Relaxed crystal structures

AlSiO2(PO4) (I222), relaxed in PBE:
{"group": "I222", "cell": {"a": 9.046, "b": 8.733, "c": 8.876}, "sites": [["Al", "4f", 0.2516, 0, 0.5], ["P", "4h", 0.5, 0.2479, 0], ["Si", "4j", 0, 0.5, 0.2509], ["O", "8k", 0.1334, 0.1563, 0.4543], ["O", "8k", 0.1443, 0.4561, 0.1578], ["O", "8k", 0.4526, 0.1437, 0.1339]]}

Al2B2P2O11 (Imm2), relaxed in PBE:
{"group": "Imm2", "cell": {"a": 5.318, "b": 15.512, "c": 9.109}, "sites": [["Al", "4d", 0, 0.1992, 0.8405], ["P", "4d", 0, 0.2483, 0.1567], ["B", "4d", 0, 0.0806, 0.0681], ["O", "4d", 0, 0.2716, 0.9925], ["O", "4d", 0, 0.0985, 0.9244], ["O", "4d", 0, 0.147, 0.1772], ["O", "2a", 0, 0, 0.1308], ["O", "8e", 0.2648, 0.2161, 0.731]]}

Al2B2P2O11 (Cm), relaxed in PBE:
{"group": "Cm", "cell": {"a": 10.472, "b": 15.903, "c": 5.301, "beta": 121.72}, "sites": [["Al", "4b", 0.1961, 0.2036, 0.1823], ["P", "4b", 0.3602, 0.2348, 0.8778], ["B", "4b", 0.3468, 0.0796, 0.0725], ["O", "4b", 0.2804, 0.2678, 1.0329], ["O", "4b", 0.2545, 0.1023, 0.1642], ["O", "4b", 0.4117, 0.1407, 0.9727], ["O", "2a", 0.3922, 0, 0.058], ["O", "4b", 0.2517, 0.2376, 0.5405], ["O", "4b", -0.0001, 0.213, -0.0358]]}

BeP2O6 (I4122), relaxed in PBE:
{"group": "I4_122", "cell": {"a": 9.546, "c": 9.561}, "sites": [["Be", "4a", 0, 0, 0], ["P", "8f", 0.1289, 0.25, 0.125], ["O", "8d", 0.2432, 0.2432, 0], ["O", "16g", 0.0432, 0.1182, 0.1223]]}

BeP2O6 (I212121), relaxed in PBE:
{"group": "I2_12_12_1", "cell": {"a": 8.383, "b": 8.913, "c": 8.241}, "sites": [["Be", "4a", 0.2112, 0, 0.25], ["P", "4b", 0.25, 0.1923, 0], ["P", "4c", 0, 0.25, 0.2186], ["O", "8d", 0.3273, 0.0973, 0.1307], ["O", "8d", 0.1314, 0.3106, 0.0862], ["O", "8d", 0.0752, 0.1262, 0.3148]]}
